Relaxed crystal structures

Er5Ge3N (P63/mcm), relaxed in r2SCAN+rVV10:
{"group": "P6_3/mcm", "cell": {"a": 8.283, "c": 6.256}, "sites": [["Er", "4d", "1/3", "2/3", 0], ["Er", "6g", 0.222, 0, 0.25], ["Ge", "6g", 0.5966, 0, 0.25], ["N", "2b", 0, 0, 0]]}

KGe2N3 (Cmc21), relaxed in r2SCAN+rVV10:
{"group": "Cmc2_1", "cell": {"a": 9.996, "b": 5.949, "c": 5.255}, "sites": [["K", "4a", 0, 0.1543, 0], ["Ge", "8b", 0.1734, 0.3561, 0.4789], ["N", "4a", 0, 0.2965, 0.5139], ["N", "8b", 0.2358, 0.3823, 0.1427]]}

BeGeN2 (Pna21), relaxed in r2SCAN+rVV10:
{"group": "Pna2_1", "cell": {"a": 5.144, "b": 5.907, "c": 4.84}, "sites": [["Be", "4a", 0.0801, 0.1251, 0], ["Ge", "4a", 0.09, 0.6245, 0.0001], ["N", "4a", 0.0736, 0.1168, 0.3656], ["N", "4a", 0.0895, 0.633, 0.3861]]}

CaGeN (P4/nmm), relaxed in r2SCAN+rVV10:
{"group": "P4/nmm", "origin": 2, "cell": {"a": 3.625, "c": 7.162}, "sites": [["Ca", "2c", 0.25, 0.25, 0.1549], ["Ge", "2c", 0.25, 0.25, 0.568], ["N", "2c", 0.25, 0.25, 0.8245]]}

MgGeN2 (Pna21), relaxed in r2SCAN+rVV10:
{"group": "Pna2_1", "cell": {"a": 5.491, "b": 6.598, "c": 5.163}, "sites": [["Mg", "4a", 0.0847, 0.1234, 0], ["Ge", "4a", 0.0739, 0.6259, 0.0076], ["N", "4a", 0.0604, 0.6073, 0.3681], ["N", "4a", 0.0998, 0.1432, 0.405]]}
